Relaxed crystal structures

SrLaZn2Sn2 (P-3m1), relaxed in r2SCAN:
{"group": "P-3m1", "cell": {"a": 4.556, "c": 9.137}, "sites": [["La", "1a", 0, 0, 0], ["Sr", "1b", 0, 0, 0.5], ["Zn", "2d", "1/3", "2/3", 0.2149], ["Sn", "2d", "1/3", "2/3", 0.7535]]}

SrLa2Zn3Sn3 (P-6m2), relaxed in r2SCAN:
{"group": "P-6m2", "cell": {"a": 4.526, "c": 13.743}, "sites": [["Sr", "1a", 0, 0, 0], ["La", "2g", 0, 0, 0.3347], ["Zn", "2h", "1/3", "2/3", 0.1898], ["Sn", "2i", "2/3", "1/3", 0.1721], ["Sn", "1d", "1/3", "2/3", 0.5], ["Zn", "1f", "2/3", "1/3", 0.5]]}

SrLa2Zn3Sn3 (P63/mcm), relaxed in r2SCAN:
{"group": "P6_3/mcm", "cell": {"a": 7.858, "c": 9.059}, "sites": [["Sr", "2b", 0, 0, 0], ["La", "4d", "1/3", "2/3", 0], ["Zn", "6g", 0.3337, 0, 0.25], ["Sn", "6g", 0.664, 0, 0.25]]}

La3CuZn2Sn3 (P-62m), relaxed in r2SCAN:
{"group": "P-62m", "cell": {"a": 7.791, "c": 4.472}, "sites": [["La", "3f", 0.6674, 0, 0], ["Sn", "3g", 0.3286, 0, 0.5], ["Cu", "1b", 0, 0, 0.5], ["Zn", "2d", "1/3", "2/3", 0.5]]}

BaLaZn2Sn2 (P-3m1), relaxed in r2SCAN:
{"group": "P-3m1", "cell": {"a": 4.595, "c": 9.508}, "sites": [["La", "1a", 0, 0, 0], ["Ba", "1b", 0, 0, 0.5], ["Zn", "2d", "1/3", "2/3", 0.2041], ["Sn", "2d", "1/3", "2/3", 0.7645]]}

KLa2Zn3Sn3 (P-6m2), relaxed in r2SCAN:
{"group": "P-6m2", "cell": {"a": 4.566, "c": 14.131}, "sites": [["K", "1a", 0, 0, 0], ["La", "2g", 0, 0, 0.3392], ["Zn", "2h", "1/3", "2/3", 0.2001], ["Sn", "2i", "2/3", "1/3", 0.1914], ["Sn", "1d", "1/3", "2/3", 0.5], ["Zn", "1f", "2/3", "1/3", 0.5]]}

BaLa2Zn3Sn3 (P63/mmc), relaxed in r2SCAN:
{"group": "P6_3/mmc", "cell": {"a": 4.561, "c": 28.051}, "sites": [["Ba", "2a", 0, 0, 0], ["La", "4e", 0, 0, 0.1697], ["Zn", "4f", "1/3", "2/3", 0.1015], ["Sn", "4f", "1/3", "2/3", 0.5898], ["Sn", "2c", "1/3", "2/3", 0.25], ["Zn", "2d", "1/3", "2/3", 0.75]]}
